Relaxed structures from a DFT study of Sb on C's site at the coherent twin boundary on (111) in C (Fd-3m)

They can include metastable forms and reference structures, such as a clean host or a free molecule. Learned potentials proposed many of the starting structures, and made any amorphous part.

A guest at one site (C431Sb), relaxed in r2SCAN:
432
Lattice="7.5515 -4.3599 0 0 8.7197 0 0 0 37.0507" pbc="T T T"
C 3.791 -2.188 1.516
C 6.272 -2.1 1.531
Sb 0.001 0 1.501
C 2.598 -0.021 1.531
C 5.035 0 1.52
C 6.235 2.121 1.531
C 3.762 2.172 1.516
C 1.281 2.259 1.531
C 4.955 4.338 1.531
C 0.001 4.376 1.516
C 2.518 4.36 1.52
C 1.317 6.481 1.531
C 5.032 -2.905 2.046
C 3.827 -0.736 2.036
C 6.276 -0.678 2.036
C 5.001 1.414 2.036
C 2.52 1.455 2.046
C 3.725 3.624 2.036
C 1.277 3.682 2.036
C 0.001 5.81 2.046
C 2.551 5.774 2.036
C 1.524 -0.88 2.149
C 0.001 1.759 2.149
C 6.029 3.48 2.149
C 5.031 -2.905 3.595
C 1.317 -0.76 3.645
C 3.791 -0.731 3.601
C 6.29 -0.711 3.601
C 5.023 1.442 3.601
C 0.001 1.52 3.645
C 2.521 1.455 3.595
C 1.263 3.648 3.601
C 3.761 3.628 3.601
C 6.236 3.6 3.645
C 0.001 5.809 3.595
C 2.529 5.802 3.601
C 6.281 -3.626 4.114
C 5.041 -1.45 4.114
C 1.272 0.734 4.114
C 3.776 0.72 4.114
C 6.288 0.73 4.114
C 2.512 2.909 4.114
C 1.265 5.09 4.114
C 3.777 5.08 4.114
C 0.001 7.252 4.114
C 2.549 -1.471 4.154
C 0.001 2.942 4.154
C 5.004 2.888 4.154
C 6.291 -3.632 5.656
C 2.535 -1.463 5.675
C 5.038 -1.454 5.658
C 1.261 0.728 5.656
C 3.774 0.724 5.658
C 6.292 0.73 5.658
C 0.001 2.926 5.675
C 2.514 2.906 5.658
C 5.018 2.897 5.675
C 1.261 5.089 5.658
C 3.778 5.083 5.658
C 0.001 7.264 5.656
C 3.784 -2.185 6.181
C 6.294 -2.176 6.173
C 0.001 0 6.164
C 2.521 -0.003 6.173
C 5.035 0 6.17
C 1.259 2.184 6.173
C 3.768 2.175 6.181
C 6.29 2.178 6.173
C 0.001 4.369 6.181
C 2.518 4.36 6.17
C 5.032 4.357 6.173
C 1.263 6.538 6.173
C 3.781 -2.183 7.713
C 6.293 -2.18 7.71
C 0.001 0 7.706
C 2.518 0 7.71
C 5.035 0 7.709
C 1.259 2.18 7.71
C 3.772 2.177 7.713
C 6.293 2.18 7.71
C 0.001 4.365 7.713
C 2.518 4.36 7.709
C 5.035 4.359 7.71
C 1.259 6.54 7.71
C 5.036 -2.908 8.229
C 1.259 -0.727 8.224
C 3.777 -0.728 8.226
C 6.294 -0.726 8.226
C 0.001 1.453 8.224
C 2.516 1.452 8.229
C 5.034 1.453 8.226
C 1.259 3.634 8.226
C 3.775 3.632 8.226
C 6.293 3.633 8.224
C 0.001 5.815 8.229
C 2.519 5.812 8.226
C 5.036 -2.907 9.788
C 1.259 -0.727 9.786
C 3.777 -0.727 9.787
C 6.293 -0.727 9.787
C 0.001 1.453 9.786
C 2.517 1.453 9.788
C 5.035 1.453 9.787
C 1.259 3.633 9.787
C 3.776 3.633 9.787
C 6.294 3.633 9.786
C 0.001 5.814 9.788
C 2.518 5.813 9.787
C 3.776 -2.18 10.303
C 6.294 -2.18 10.303
C 0.001 0 10.302
C 2.517 0 10.303
C 5.035 0 10.303
C 1.259 2.18 10.303
C 3.776 2.18 10.303
C 6.293 2.18 10.303
C 0.001 4.36 10.303
C 2.518 4.36 10.303
C 5.035 4.359 10.303
C 1.259 6.54 10.303
C 3.776 -2.18 11.839
C 6.294 -2.18 11.839
C 0.001 0 11.839
C 2.518 0 11.839
C 5.035 0 11.839
C 1.259 2.18 11.839
C 3.776 2.18 11.839
C 6.293 2.18 11.839
C 0.001 4.36 11.839
C 2.518 4.36 11.839
C 5.035 4.359 11.839
C 1.259 6.54 11.839
C 6.294 -3.633 12.352
C 2.518 -1.453 12.352
C 5.035 -1.453 12.352
C 1.259 0.726 12.352
C 3.776 0.726 12.352
C 6.293 0.727 12.352
C 0.001 2.906 12.352
C 2.518 2.906 12.352
C 5.035 2.906 12.352
C 1.259 5.086 12.352
C 3.776 5.086 12.352
C 0.001 7.266 12.352
C 6.293 -3.633 13.889
C 2.518 -1.453 13.889
C 5.035 -1.453 13.889
C 1.259 0.726 13.889
C 3.776 0.726 13.889
C 6.293 0.727 13.889
C 0.001 2.906 13.889
C 2.518 2.906 13.889
C 5.035 2.906 13.889
C 1.259 5.086 13.889
C 3.776 5.086 13.889
C 0.001 7.266 13.889
C 5.035 -2.907 14.401
C 1.259 -0.727 14.401
C 3.776 -0.727 14.401
C 6.293 -0.727 14.401
C 0.001 1.453 14.401
C 2.518 1.453 14.401
C 5.035 1.453 14.401
C 1.259 3.633 14.401
C 3.776 3.633 14.401
C 6.293 3.633 14.401
C 0.001 5.813 14.401
C 2.518 5.813 14.401
C 5.035 -2.907 15.939
C 1.259 -0.727 15.939
C 3.776 -0.727 15.939
C 6.293 -0.727 15.939
C 0.001 1.453 15.939
C 2.518 1.453 15.939
C 5.035 1.453 15.939
C 1.259 3.633 15.939
C 3.776 3.633 15.939
C 6.293 3.633 15.939
C 0.001 5.813 15.939
C 2.518 5.813 15.939
C 3.776 -2.18 16.451
C 6.293 -2.18 16.451
C 0.001 0 16.451
C 2.518 0 16.451
C 5.035 0 16.451
C 1.259 2.18 16.451
C 3.776 2.18 16.451
C 6.293 2.18 16.451
C 0.001 4.36 16.451
C 2.518 4.36 16.451
C 5.035 4.36 16.451
C 1.259 6.54 16.451
C 3.776 -2.18 17.988
C 6.293 -2.18 17.988
C 0.001 0 17.988
C 2.518 0 17.988
C 5.035 0 17.988
C 1.259 2.18 17.988
C 3.776 2.18 17.988
C 6.293 2.18 17.988
C 0.001 4.36 17.988
C 2.518 4.36 17.988
C 5.035 4.36 17.988
C 1.259 6.54 17.988
C 6.293 -3.633 18.5
C 2.518 -1.453 18.5
C 5.035 -1.453 18.5
C 1.259 0.726 18.5
C 3.776 0.726 18.5
C 6.293 0.726 18.5
C 0.001 2.906 18.5
C 2.518 2.906 18.5
C 5.035 2.906 18.5
C 1.259 5.086 18.5
C 3.776 5.086 18.5
C 0.001 7.266 18.5
C 6.293 -3.633 20.038
C 2.518 -1.453 20.038
C 5.035 -1.453 20.038
C 1.259 0.726 20.038
C 3.776 0.726 20.038
C 6.293 0.726 20.038
C 0.001 2.906 20.038
C 2.518 2.906 20.038
C 5.035 2.906 20.038
C 1.259 5.086 20.038
C 3.776 5.086 20.038
C 0.001 7.266 20.038
C 5.035 -2.907 20.55
C 1.259 -0.727 20.55
C 3.776 -0.727 20.55
C 6.293 -0.727 20.55
C 0.001 1.453 20.55
C 2.518 1.453 20.55
C 5.035 1.453 20.55
C 1.259 3.633 20.55
C 3.776 3.633 20.55
C 6.293 3.633 20.55
C 0.001 5.813 20.55
C 2.518 5.813 20.55
C 5.035 -2.907 22.087
C 1.259 -0.727 22.087
C 3.776 -0.727 22.087
C 6.293 -0.727 22.087
C 0.001 1.453 22.087
C 2.518 1.453 22.087
C 5.035 1.453 22.087
C 1.259 3.633 22.087
C 3.776 3.633 22.087
C 6.293 3.633 22.087
C 0.001 5.813 22.087
C 2.518 5.813 22.087
C 3.776 -2.18 22.599
C 6.293 -2.18 22.599
C 0.001 0 22.599
C 2.518 0 22.599
C 5.035 0 22.599
C 1.259 2.18 22.599
C 3.776 2.18 22.599
C 6.293 2.18 22.599
C 0.001 4.36 22.599
C 2.518 4.36 22.599
C 5.035 4.36 22.599
C 1.259 6.54 22.599
C 3.776 -2.18 24.137
C 6.293 -2.18 24.137
C 0.001 0 24.137
C 2.518 0 24.137
C 5.035 0 24.137
C 1.259 2.18 24.137
C 3.776 2.18 24.137
C 6.293 2.18 24.137
C 0.001 4.36 24.137
C 2.518 4.36 24.137
C 5.035 4.36 24.137
C 1.259 6.54 24.137
C 6.293 -3.633 24.649
C 2.518 -1.453 24.649
C 5.035 -1.453 24.649
C 1.259 0.726 24.649
C 3.776 0.727 24.649
C 6.293 0.726 24.649
C 0.001 2.906 24.649
C 2.518 2.906 24.649
C 5.035 2.906 24.649
C 1.259 5.086 24.649
C 3.776 5.086 24.649
C 0.001 7.266 24.649
C 6.293 -3.633 26.185
C 2.518 -1.453 26.185
C 5.035 -1.453 26.185
C 1.259 0.726 26.185
C 3.776 0.727 26.185
C 6.293 0.726 26.185
C 0.001 2.906 26.185
C 2.518 2.906 26.185
C 5.035 2.906 26.185
C 1.259 5.086 26.185
C 3.776 5.086 26.185
C 0.001 7.266 26.185
C 5.035 -2.907 26.701
C 1.259 -0.727 26.701
C 3.776 -0.727 26.701
C 6.293 -0.727 26.701
C 0.001 1.453 26.701
C 2.518 1.453 26.701
C 5.035 1.453 26.701
C 1.259 3.633 26.701
C 3.776 3.633 26.701
C 6.294 3.633 26.701
C 0.001 5.813 26.701
C 2.518 5.813 26.701
C 5.035 -2.907 28.263
C 1.259 -0.727 28.262
C 3.776 -0.727 28.262
C 6.293 -0.727 28.262
C 0.001 1.453 28.262
C 2.518 1.453 28.263
C 5.035 1.453 28.262
C 1.259 3.633 28.262
C 3.776 3.633 28.262
C 6.294 3.633 28.262
C 0.001 5.813 28.263
C 2.517 5.813 28.262
C 6.293 -3.633 28.779
C 2.517 -1.453 28.778
C 5.034 -1.453 28.778
C 1.259 0.727 28.779
C 3.777 0.727 28.778
C 6.293 0.726 28.778
C 0.001 2.906 28.778
C 2.518 2.907 28.778
C 5.035 2.907 28.778
C 1.259 5.086 28.778
C 3.776 5.087 28.778
C 0.001 7.266 28.779
C 6.293 -3.633 30.315
C 2.517 -1.453 30.313
C 5.034 -1.453 30.314
C 1.26 0.727 30.315
C 3.777 0.727 30.314
C 6.293 0.725 30.314
C 0.001 2.906 30.313
C 2.519 2.907 30.314
C 5.035 2.907 30.313
C 1.259 5.085 30.314
C 3.775 5.087 30.314
C 0.001 7.266 30.315
C 3.774 -2.179 30.826
C 6.292 -2.179 30.826
C 0.001 0 30.828
C 2.519 0 30.826
C 5.035 0 30.828
C 1.26 2.181 30.826
C 3.779 2.181 30.826
C 6.293 2.178 30.826
C 0.001 4.357 30.826
C 2.518 4.36 30.828
C 5.033 4.36 30.826
C 1.26 6.538 30.826
C 3.772 -2.178 32.362
C 6.291 -2.178 32.363
C 0.001 0 32.366
C 2.521 0.001 32.363
C 5.035 0 32.368
C 1.262 2.182 32.363
C 3.78 2.182 32.362
C 6.293 2.177 32.363
C 0.001 4.355 32.362
C 2.518 4.36 32.368
C 5.032 4.361 32.363
C 1.26 6.536 32.363
C 5.026 -2.902 32.87
C 1.263 -0.729 32.873
C 3.776 -0.726 32.881
C 6.293 -0.727 32.881
C 0.001 1.457 32.873
C 2.526 1.458 32.87
C 5.035 1.453 32.881
C 1.26 3.633 32.881
C 3.776 3.634 32.881
C 6.29 3.631 32.873
C 0.001 5.803 32.87
C 2.517 5.812 32.881
C 5.021 -2.899 34.401
C 1.268 -0.732 34.407
C 3.777 -0.725 34.425
C 6.292 -0.727 34.425
C 0.001 1.463 34.407
C 2.532 1.461 34.401
C 5.036 1.451 34.425
C 1.261 3.633 34.425
C 3.775 3.635 34.425
C 6.285 3.628 34.407
C 0.001 5.797 34.401
C 2.517 5.811 34.425
C 6.264 -3.616 34.891
C 2.521 -1.456 34.937
C 5.033 -1.451 34.937
C 1.288 0.743 34.891
C 3.779 0.727 34.937
C 6.293 0.724 34.937
C 0.001 2.911 34.937
C 2.519 2.909 34.937
C 5.031 2.904 34.937
C 1.26 5.084 34.937
C 3.774 5.087 34.937
C 0.001 7.232 34.891
C 6.266 -3.617 36.407
C 1.287 0.742 36.407
C 0.001 7.234 36.407
C 2.526 -1.458 36.487
C 5.035 -1.451 36.489
C 3.778 0.725 36.489
C 6.291 0.725 36.489
C 0.001 2.916 36.487
C 2.518 2.909 36.489
C 5.026 2.901 36.487
C 1.261 5.085 36.489
C 3.774 5.085 36.489
C 0.001 0 36.676
C 3.785 -2.185 37.012
C 6.297 -2.166 37
C 2.528 -0.01 37
C 5.035 0 37.009
C 1.256 2.194 37
C 3.768 2.175 37.012
C 6.279 2.176 37
C 5.024 4.35 37
C 0.001 4.369 37.012
C 2.518 4.36 37.009
C 1.273 6.536 37

A guest at one site (C431Sb), relaxed in r2SCAN:
432
Lattice="7.5515 -4.3599 0 0 8.7197 0 0 0 37.0507" pbc="T T T"
C 3.768 -2.175 1.524
C 6.279 -2.176 1.536
C 2.528 0.01 1.536
C 5.035 0 1.527
C 1.273 2.184 1.536
C 3.785 2.185 1.524
C 6.297 2.166 1.536
C 0 4.35 1.524
C 2.518 4.36 1.527
C 5.024 4.37 1.536
C 1.255 6.526 1.536
C 0 0 1.859
C 5.026 -2.902 2.049
C 3.778 -0.725 2.047
C 6.291 -0.726 2.047
C 2.526 1.458 2.049
C 5.035 1.451 2.047
C 1.261 3.634 2.047
C 3.774 3.634 2.047
C 0 5.803 2.049
C 2.518 5.811 2.047
C 1.287 -0.743 2.129
C 0 1.485 2.129
C 6.266 3.617 2.129
C 5.031 -2.904 3.598
C 1.288 -0.744 3.644
C 3.779 -0.727 3.598
C 6.292 -0.724 3.598
C 0 1.487 3.644
C 2.521 1.455 3.598
C 5.033 1.451 3.598
C 1.26 3.636 3.598
C 3.773 3.633 3.598
C 6.264 3.616 3.644
C 0 5.809 3.598
C 2.519 5.811 3.598
C 6.285 -3.628 4.129
C 2.532 -1.461 4.135
C 5.036 -1.452 4.111
C 1.268 0.732 4.129
C 3.777 0.725 4.111
C 6.291 0.727 4.111
C 0 2.923 4.135
C 2.517 2.908 4.111
C 5.021 2.899 4.135
C 1.261 5.086 4.111
C 3.775 5.085 4.111
C 0 7.257 4.129
C 6.29 -3.631 5.662
C 2.526 -1.458 5.666
C 5.035 -1.453 5.655
C 1.263 0.729 5.662
C 3.776 0.726 5.655
C 6.293 0.727 5.655
C 0 2.917 5.666
C 2.517 2.907 5.655
C 5.026 2.902 5.666
C 1.26 5.087 5.655
C 3.776 5.086 5.655
C 0 7.262 5.662
C 3.78 -2.182 6.174
C 6.293 -2.177 6.173
C 0 0 6.17
C 2.521 -0.001 6.173
C 5.035 0 6.168
C 1.26 2.183 6.173
C 3.772 2.178 6.174
C 6.291 2.178 6.173
C 0 4.364 6.174
C 2.518 4.36 6.168
C 5.032 4.359 6.173
C 1.262 6.538 6.173
C 3.779 -2.181 7.709
C 6.293 -2.179 7.708
C 0 0 7.707
C 2.519 0 7.708
C 5.035 0 7.706
C 1.259 2.181 7.708
C 3.774 2.178 7.709
C 6.292 2.179 7.708
C 0 4.363 7.709
C 2.518 4.36 7.706
C 5.033 4.36 7.708
C 1.26 6.539 7.708
C 5.035 -2.907 8.225
C 1.26 -0.727 8.223
C 3.777 -0.727 8.224
C 6.293 -0.725 8.224
C 0 1.454 8.223
C 2.517 1.453 8.225
C 5.034 1.453 8.224
C 1.259 3.634 8.224
C 3.775 3.633 8.224
C 6.293 3.633 8.223
C 0 5.814 8.225
C 2.519 5.813 8.224
C 5.035 -2.907 9.786
C 1.259 -0.727 9.785
C 3.777 -0.727 9.785
C 6.293 -0.726 9.785
C 0 1.453 9.785
C 2.517 1.453 9.786
C 5.034 1.453 9.785
C 1.259 3.634 9.785
C 3.776 3.633 9.785
C 6.293 3.633 9.785
C 0 5.814 9.786
C 2.518 5.813 9.785
C 3.776 -2.18 10.301
C 6.293 -2.18 10.301
C 0 0 10.3
C 2.518 0 10.301
C 5.035 0 10.301
C 1.259 2.18 10.301
C 3.776 2.18 10.301
C 6.293 2.18 10.301
C 0 4.36 10.301
C 2.518 4.36 10.301
C 5.035 4.36 10.301
C 1.259 6.54 10.301
C 3.776 -2.18 11.837
C 6.293 -2.18 11.837
C 0 0 11.837
C 2.518 0 11.837
C 5.035 0 11.837
C 1.259 2.18 11.837
C 3.776 2.18 11.837
C 6.293 2.18 11.837
C 0 4.36 11.837
C 2.518 4.36 11.837
C 5.035 4.36 11.837
C 1.259 6.54 11.837
C 6.293 -3.633 12.349
C 2.518 -1.453 12.35
C 5.035 -1.453 12.349
C 1.259 0.727 12.349
C 3.776 0.727 12.349
C 6.293 0.727 12.349
C 0 2.907 12.35
C 2.518 2.907 12.349
C 5.035 2.907 12.35
C 1.259 5.087 12.349
C 3.776 5.086 12.349
C 0 7.266 12.349
C 6.293 -3.633 13.887
C 2.518 -1.453 13.887
C 5.035 -1.453 13.887
C 1.259 0.727 13.887
C 3.776 0.727 13.887
C 6.293 0.727 13.887
C 0 2.907 13.887
C 2.518 2.907 13.887
C 5.035 2.907 13.887
C 1.259 5.087 13.887
C 3.776 5.086 13.887
C 0 7.266 13.887
C 5.035 -2.907 14.399
C 1.259 -0.727 14.399
C 3.776 -0.727 14.399
C 6.293 -0.727 14.399
C 0 1.453 14.399
C 2.518 1.453 14.399
C 5.035 1.453 14.399
C 1.259 3.633 14.399
C 3.776 3.633 14.399
C 6.293 3.633 14.399
C 0 5.813 14.399
C 2.518 5.813 14.399
C 5.035 -2.907 15.936
C 1.259 -0.727 15.936
C 3.776 -0.727 15.936
C 6.293 -0.727 15.936
C 0 1.453 15.936
C 2.518 1.453 15.936
C 5.035 1.453 15.936
C 1.259 3.633 15.936
C 3.776 3.633 15.936
C 6.293 3.633 15.936
C 0 5.813 15.936
C 2.518 5.813 15.936
C 3.776 -2.18 16.448
C 6.293 -2.18 16.448
C 0 0 16.448
C 2.518 0 16.448
C 5.035 0 16.448
C 1.259 2.18 16.448
C 3.776 2.18 16.448
C 6.293 2.18 16.448
C 0 4.36 16.448
C 2.518 4.36 16.448
C 5.035 4.36 16.448
C 1.259 6.54 16.448
C 3.776 -2.18 17.986
C 6.293 -2.18 17.986
C 0 0 17.986
C 2.518 0 17.986
C 5.035 0 17.986
C 1.259 2.18 17.986
C 3.776 2.18 17.986
C 6.293 2.18 17.986
C 0 4.36 17.986
C 2.518 4.36 17.986
C 5.035 4.36 17.986
C 1.259 6.54 17.986
C 6.293 -3.633 18.498
C 2.518 -1.453 18.498
C 5.035 -1.453 18.498
C 1.259 0.727 18.498
C 3.776 0.727 18.498
C 6.293 0.727 18.498
C 0 2.907 18.498
C 2.518 2.907 18.498
C 5.035 2.907 18.498
C 1.259 5.087 18.498
C 3.776 5.087 18.498
C 0 7.266 18.498
C 6.293 -3.633 20.035
C 2.518 -1.453 20.035
C 5.035 -1.453 20.035
C 1.259 0.727 20.035
C 3.776 0.727 20.035
C 6.293 0.727 20.035
C 0 2.907 20.035
C 2.518 2.907 20.035
C 5.035 2.907 20.035
C 1.259 5.087 20.035
C 3.776 5.087 20.035
C 0 7.266 20.035
C 5.035 -2.907 20.548
C 1.259 -0.727 20.548
C 3.776 -0.727 20.548
C 6.293 -0.727 20.548
C 0 1.453 20.548
C 2.518 1.453 20.548
C 5.035 1.453 20.548
C 1.259 3.633 20.548
C 3.776 3.633 20.548
C 6.293 3.633 20.548
C 0 5.813 20.548
C 2.518 5.813 20.548
C 5.035 -2.907 22.085
C 1.259 -0.727 22.085
C 3.776 -0.727 22.085
C 6.293 -0.727 22.085
C 0 1.453 22.085
C 2.518 1.453 22.085
C 5.035 1.453 22.085
C 1.259 3.633 22.085
C 3.776 3.633 22.085
C 6.293 3.633 22.085
C 0 5.813 22.085
C 2.518 5.813 22.085
C 3.776 -2.18 22.597
C 6.293 -2.18 22.597
C 0 0 22.597
C 2.518 0 22.597
C 5.035 0 22.597
C 1.259 2.18 22.597
C 3.776 2.18 22.597
C 6.293 2.18 22.597
C 0 4.36 22.597
C 2.518 4.36 22.597
C 5.035 4.36 22.597
C 1.259 6.54 22.597
C 3.776 -2.18 24.134
C 6.293 -2.18 24.134
C 0 0 24.134
C 2.518 0 24.134
C 5.035 0 24.134
C 1.259 2.18 24.134
C 3.776 2.18 24.134
C 6.293 2.18 24.134
C 0 4.36 24.134
C 2.518 4.36 24.134
C 5.035 4.36 24.134
C 1.259 6.54 24.134
C 6.293 -3.633 24.647
C 2.518 -1.453 24.647
C 5.035 -1.453 24.647
C 1.259 0.727 24.647
C 3.776 0.727 24.647
C 6.293 0.727 24.647
C 0 2.907 24.647
C 2.518 2.907 24.647
C 5.035 2.907 24.647
C 1.259 5.087 24.647
C 3.776 5.087 24.647
C 0 7.266 24.647
C 6.293 -3.633 26.183
C 2.518 -1.453 26.183
C 5.035 -1.453 26.183
C 1.259 0.727 26.183
C 3.776 0.727 26.183
C 6.293 0.727 26.183
C 0 2.906 26.183
C 2.518 2.907 26.183
C 5.035 2.907 26.183
C 1.259 5.087 26.183
C 3.776 5.087 26.183
C 0 7.266 26.183
C 5.035 -2.907 26.699
C 1.259 -0.726 26.699
C 3.776 -0.727 26.699
C 6.293 -0.727 26.699
C 0 1.453 26.699
C 2.517 1.453 26.699
C 5.035 1.453 26.699
C 1.259 3.633 26.699
C 3.776 3.633 26.699
C 6.294 3.633 26.699
C 0 5.813 26.699
C 2.518 5.813 26.699
C 5.035 -2.907 28.261
C 1.259 -0.726 28.26
C 3.776 -0.726 28.26
C 6.293 -0.727 28.26
C 0 1.453 28.26
C 2.518 1.453 28.261
C 5.035 1.453 28.26
C 1.259 3.633 28.26
C 3.776 3.633 28.26
C 6.294 3.633 28.26
C 0 5.813 28.261
C 2.517 5.813 28.26
C 6.294 -3.633 28.777
C 2.517 -1.453 28.775
C 5.035 -1.453 28.776
C 1.259 0.726 28.777
C 3.776 0.727 28.776
C 6.293 0.726 28.776
C 0 2.905 28.775
C 2.518 2.907 28.776
C 5.036 2.907 28.775
C 1.259 5.086 28.776
C 3.776 5.087 28.776
C 0 7.267 28.777
C 6.293 -3.633 30.314
C 2.516 -1.452 30.309
C 5.034 -1.453 30.312
C 1.259 0.727 30.314
C 3.777 0.727 30.312
C 6.293 0.725 30.312
C 0 2.905 30.309
C 2.519 2.907 30.312
C 5.036 2.908 30.309
C 1.259 5.085 30.312
C 3.775 5.087 30.312
C 0 7.267 30.314
C 3.772 -2.177 30.821
C 6.293 -2.18 30.824
C 0 0 30.829
C 2.518 0 30.824
C 5.035 0 30.826
C 1.259 2.18 30.824
C 3.781 2.183 30.821
C 6.293 2.18 30.824
C 0 4.355 30.821
C 2.518 4.36 30.826
C 5.035 4.36 30.824
C 1.259 6.54 30.824
C 3.768 -2.175 32.355
C 6.29 -2.178 32.362
C 0 0 32.371
C 2.521 0.003 32.362
C 5.035 0 32.366
C 1.263 2.181 32.362
C 3.784 2.185 32.355
C 6.294 2.176 32.362
C 0 4.35 32.355
C 2.518 4.36 32.366
C 5.032 4.362 32.362
C 1.258 6.536 32.362
C 5.018 -2.897 32.86
C 1.261 -0.728 32.879
C 3.774 -0.724 32.877
C 6.292 -0.73 32.877
C 0 1.456 32.879
C 2.534 1.463 32.86
C 5.038 1.454 32.877
C 1.261 3.63 32.877
C 3.778 3.636 32.877
C 6.291 3.632 32.879
C 0 5.794 32.86
C 2.514 5.813 32.877
C 5.004 -2.889 34.382
C 1.272 -0.734 34.422
C 3.776 -0.72 34.422
C 6.288 -0.73 34.422
C 0 1.468 34.422
C 2.549 1.471 34.382
C 5.041 1.45 34.422
C 1.265 3.63 34.422
C 3.777 3.64 34.422
C 6.281 3.626 34.422
C 0 5.777 34.382
C 2.512 5.81 34.422
C 6.235 -3.6 34.891
C 2.521 -1.455 34.941
C 5.023 -1.442 34.935
C 3.791 0.731 34.935
C 6.29 0.711 34.935
C 1.317 0.76 34.891
C 0 2.911 34.941
C 2.529 2.917 34.935
C 5.031 2.904 34.941
C 1.263 5.071 34.935
C 3.761 5.091 34.935
C 0 7.2 34.891
C 6.029 -3.48 36.387
C 1.524 0.88 36.387
C 0 6.961 36.387
C 2.52 -1.455 36.49
C 5.001 -1.414 36.499
C 3.827 0.736 36.499
C 6.276 0.678 36.499
C 0 2.91 36.49
C 2.551 2.946 36.499
C 5.032 2.905 36.49
C 1.276 5.038 36.499
C 3.725 5.096 36.499
C 3.762 -2.172 37.02
C 6.235 -2.121 37.005
Sb 0 0 37.034
C 2.597 0.021 37.005
C 5.035 0 37.016
C 6.272 2.1 37.005
C 1.317 2.239 37.005
C 3.79 2.188 37.02
C 0 4.343 37.02
C 2.518 4.36 37.016
C 4.955 4.381 37.005
C 1.281 6.46 37.005
